Relaxed structures: Fm-3m Rb2TeCl6(100) on R-3m CdCN2(01-12)

2 cells of Rb2TeCl6(100) on 6 of CdCN2(01-12), with [010] along [01-1-1]; the film is strained by +4.5% and +4.0% in the plane and −3.7% along its normal. The learned potential PET-MAD placed the film on the substrate, for up to three pairs of terminations. DFT then relaxed up to 6 Å on each side of the interface, with the rest of the substrate held and the rest of the film rigid, and the same atoms of each slab alone.

The interface (42 C, 42 Cd, 48 Cl, 84 N, 16 Rb and 8 Te atoms), relaxed in r2SCAN+rVV10:
240
Lattice="0 10.5452 0 -10.5986 0 0 0 0 53.76" pbc="T T F"
N -8.829 1.879 7.007
N -5.296 1.879 7.007
N -1.763 1.879 7.007
N -8.829 7.151 7.007
N -5.296 7.151 7.007
N -1.763 7.151 7.007
C -8.829 0.704 7.319
C -5.296 0.704 7.319
C -1.764 0.704 7.319
C -8.829 5.977 7.319
C -5.296 5.977 7.319
C -1.764 5.977 7.319
Cd -10.595 3.27 7.406
Cd -7.062 3.27 7.406
Cd -3.53 3.27 7.406
Cd -10.595 8.543 7.406
Cd -7.062 8.543 7.406
Cd -3.53 8.543 7.406
N -8.83 4.783 7.656
N -5.297 4.783 7.656
N -1.764 4.783 7.656
N -8.83 10.055 7.656
N -5.297 10.055 7.656
N -1.764 10.055 7.656
N -7.067 3.132 9.758
N -3.534 3.132 9.758
N -0.001 3.132 9.758
N -7.067 8.405 9.758
N -3.534 8.405 9.758
N -0.001 8.405 9.758
Cd -8.833 4.621 10.095
Cd -5.3 4.621 10.095
Cd -1.768 4.621 10.095
Cd -8.833 9.894 10.095
Cd -5.3 9.894 10.095
Cd -1.768 9.894 10.095
C -7.066 1.978 10.166
C -3.533 1.978 10.166
C 0 1.978 10.166
C -7.066 7.251 10.166
C -3.533 7.251 10.166
C 0 7.251 10.166
N -7.065 0.822 10.573
N -3.532 0.822 10.573
N 0.001 0.822 10.573
N -7.065 6.094 10.573
N -3.532 6.094 10.573
N 0.001 6.094 10.573
N -8.832 4.309 12.456
N -5.299 4.309 12.456
N -1.766 4.309 12.456
N -8.832 9.581 12.456
N -5.299 9.581 12.456
N -1.766 9.581 12.456
Cd -7.066 0.538 12.931
Cd -3.533 0.538 12.931
Cd 0 0.538 12.931
C -8.832 3.175 12.931
C -5.299 3.175 12.931
C -1.766 3.175 12.931
Cd -7.066 5.811 12.931
Cd -3.533 5.811 12.931
Cd 0 5.811 12.931
C -8.832 8.447 12.931
C -5.299 8.447 12.931
C -1.766 8.447 12.931
N -8.832 2.04 13.407
N -5.299 2.04 13.407
N -1.766 2.04 13.407
N -8.832 7.313 13.407
N -5.299 7.313 13.407
N -1.766 7.313 13.407
N -7.066 0.22 15.277
N -3.533 0.22 15.277
N 0 0.22 15.277
N -7.066 5.492 15.277
N -3.533 5.492 15.277
N 0 5.492 15.277
Cd -8.832 1.722 15.753
Cd -5.299 1.722 15.753
Cd -1.766 1.722 15.753
C -7.066 4.358 15.753
C -3.533 4.358 15.753
C 0 4.358 15.753
Cd -8.832 6.994 15.753
Cd -5.299 6.994 15.753
Cd -1.766 6.994 15.753
C -7.066 9.631 15.753
C -3.533 9.631 15.753
C 0 9.631 15.753
N -7.066 3.224 16.229
N -3.533 3.224 16.229
N 0 3.224 16.229
N -7.066 8.496 16.229
N -3.533 8.496 16.229
N 0 8.496 16.229
N -8.832 1.403 18.098
N -5.299 1.403 18.098
N -1.766 1.403 18.098
N -8.832 6.676 18.098
N -5.299 6.676 18.098
N -1.766 6.676 18.098
C -8.832 0.269 18.574
C -5.299 0.269 18.574
C -1.766 0.269 18.574
Cd -7.066 2.905 18.574
Cd -3.533 2.905 18.574
Cd 0 2.905 18.574
C -8.832 5.542 18.574
C -5.299 5.542 18.574
C -1.766 5.542 18.574
Cd -7.066 8.178 18.574
Cd -3.533 8.178 18.574
Cd 0 8.178 18.574
N -8.832 4.407 19.05
N -5.299 4.407 19.05
N -1.766 4.407 19.05
N -8.832 9.68 19.05
N -5.299 9.68 19.05
N -1.766 9.68 19.05
N -7.074 2.621 20.917
N -3.534 2.619 20.922
N -0.004 2.6 20.944
N -7.052 7.892 20.924
N -3.521 7.873 20.941
N -0.006 7.887 20.921
C -7.061 1.469 21.335
C -7.069 6.738 21.337
C -0.003 6.737 21.347
C -10.597 1.46 21.404
C -3.53 1.471 21.353
Cd -8.842 4.085 21.394
Cd -5.299 4.105 21.393
Cd -1.772 4.094 21.407
C -3.526 6.729 21.388
Cd -8.84 9.372 21.389
Cd -5.278 9.361 21.387
Cd -1.756 9.378 21.417
N -7.048 0.316 21.753
N -3.528 0.325 21.79
N -7.085 5.585 21.756
N -3.529 5.586 21.837
N -0.001 5.587 21.775
N -10.589 0.325 21.868
N -8.795 9.127 23.748
N -5.366 3.833 23.763
N -8.826 3.882 23.84
N -1.75 3.886 23.824
N -1.785 9.135 23.815
N -5.262 9.202 23.824
Cd -7.058 0.086 24.045
Cd -3.528 0.173 24.115
Cd -7.074 5.439 24.075
Cd -0.007 5.402 24.087
C -5.291 7.999 24.142
Cd -10.567 0.117 24.238
C -8.78 2.705 24.226
C -5.35 2.679 24.206
C -1.755 2.698 24.188
Cd -3.551 5.351 24.192
C -8.822 7.955 24.152
C -1.774 7.963 24.205
N -5.314 6.822 24.436
N -1.762 1.53 24.528
N -8.855 6.799 24.54
N -8.731 1.551 24.623
N -1.762 6.808 24.613
N -5.338 1.542 24.662
Cl -10.181 9.691 26.745
Cl -4.069 4.623 26.792
Rb -6.982 2.151 27.185
Rb -1.804 7.306 27.484
Cl -9.769 2.032 29.254
Cl -7 4.73 29.29
Cl -7.255 10.054 29.263
Te -4.44 4.744 29.419
Te -9.823 10.038 29.352
Cl -4.486 2.206 29.525
Cl -4.434 7.302 29.483
Cl -9.843 7.494 29.632
Cl -1.75 10.01 29.617
Cl -1.914 4.789 29.71
Cl -9.709 4.703 31.727
Rb -7.118 7.418 31.693
Cl -4.534 10.024 31.728
Rb -7.154 2.139 31.784
Rb -1.791 2.108 31.785
Cl -9.668 10.189 31.824
Cl -4.628 4.772 31.883
Rb -1.864 7.422 31.922
Te -9.781 4.764 34.249
Te -4.482 10.037 34.249
Cl -4.406 2.05 34.252
Cl -9.859 2.206 34.253
Cl -7.219 4.691 34.253
Cl -1.744 4.839 34.251
Cl -9.705 7.323 34.252
Cl -4.56 7.479 34.253
Cl -1.919 9.964 34.253
Cl -7.043 10.112 34.251
Cl -4.48 4.762 36.606
Cl -9.779 10.034 36.606
Rb -7.133 2.129 36.695
Rb -1.834 2.133 36.692
Rb -7.133 7.405 36.692
Rb -1.834 7.402 36.695
Cl -9.782 4.764 36.777
Cl -4.482 10.037 36.777
Cl -9.705 2.05 39.137
Cl -4.56 2.206 39.137
Cl -1.919 4.691 39.137
Cl -7.043 4.839 39.135
Te -4.482 4.764 39.134
Cl -4.406 7.323 39.137
Cl -9.859 7.479 39.137
Te -9.781 10.037 39.134
Cl -7.219 9.964 39.137
Cl -1.744 10.112 39.135
Rb -1.835 2.13 41.521
Rb -7.134 7.402 41.521
Cl -9.779 4.768 41.582
Cl -4.48 10.041 41.582
Rb -7.133 2.132 41.663
Cl -4.487 4.763 41.674
Rb -1.834 7.405 41.663
Cl -9.786 10.036 41.674
Cl -4.42 2.053 44.011
Cl -9.839 2.201 44.003
Cl -1.746 4.739 44.009
Cl -7.219 4.785 44.013
Cl -9.72 7.326 44.011
Cl -4.54 7.474 44.003
Cl -7.045 10.011 44.009
Cl -1.92 10.058 44.013
Te -9.781 4.767 44.106
Te -4.482 10.04 44.106
Rb -1.826 2.13 46.021
Rb -7.125 7.402 46.021
Cl -9.787 4.766 46.692
Cl -4.487 10.038 46.692

The strained slab of Fm-3m Rb2TeCl6(100) alone (48 Cl, 16 Rb and 8 Te atoms), relaxed in r2SCAN+rVV10:
72
Lattice="0 10.5452 0 -10.5986 0 0 0 0 33.6" pbc="T T F"
Cl -9.948 9.88 6.831
Cl -4.557 4.724 6.865
Rb -7.052 2.227 7.493
Rb -1.802 7.441 7.494
Cl -9.749 2.056 9.387
Te -9.79 10.037 9.399
Cl -7.224 10.069 9.389
Te -4.468 4.78 9.45
Cl -1.91 4.802 9.471
Cl -4.425 7.338 9.496
Cl -4.508 2.221 9.56
Cl -7.029 4.757 9.587
Cl -9.827 7.485 9.576
Cl -1.744 10.011 9.577
Rb -1.801 2.152 11.829
Cl -9.791 4.743 11.831
Rb -7.12 7.45 11.837
Cl -4.506 10.036 11.831
Cl -9.71 10.116 11.921
Rb -7.139 2.125 11.972
Cl -4.42 4.803 11.962
Rb -1.827 7.406 11.989
Cl -4.401 2.058 14.367
Cl -9.854 2.214 14.368
Cl -7.213 4.699 14.368
Te -9.776 4.772 14.364
Cl -1.738 4.847 14.366
Cl -9.7 7.331 14.367
Cl -4.554 7.486 14.368
Te -4.476 10.045 14.364
Cl -1.914 9.972 14.368
Cl -7.038 10.12 14.366
Cl -4.474 4.77 16.721
Cl -9.773 10.042 16.721
Rb -7.127 2.137 16.81
Rb -1.829 2.141 16.808
Rb -7.128 7.413 16.808
Rb -1.828 7.41 16.81
Cl -9.776 4.772 16.892
Cl -4.477 10.044 16.892
Cl -7.038 4.847 19.25
Te -4.476 4.772 19.249
Te -9.776 10.045 19.249
Cl -1.738 10.12 19.25
Cl -9.7 2.058 19.252
Cl -4.554 2.214 19.253
Cl -1.914 4.699 19.252
Cl -4.401 7.331 19.252
Cl -9.854 7.486 19.253
Cl -7.213 9.972 19.252
Rb -1.829 2.138 21.637
Rb -7.128 7.41 21.637
Cl -9.774 4.776 21.697
Cl -4.474 10.049 21.697
Rb -7.128 2.14 21.778
Cl -4.481 4.771 21.789
Rb -1.828 7.413 21.778
Cl -9.78 10.044 21.789
Cl -4.415 2.061 24.126
Cl -9.833 2.209 24.119
Cl -1.74 4.747 24.124
Cl -7.214 4.793 24.128
Cl -9.714 7.334 24.126
Cl -4.534 7.482 24.119
Cl -7.039 10.019 24.124
Cl -1.914 10.066 24.128
Te -9.775 4.775 24.221
Te -4.476 10.047 24.221
Rb -1.82 2.138 26.137
Rb -7.12 7.41 26.137
Cl -9.781 4.773 26.807
Cl -4.482 10.046 26.807
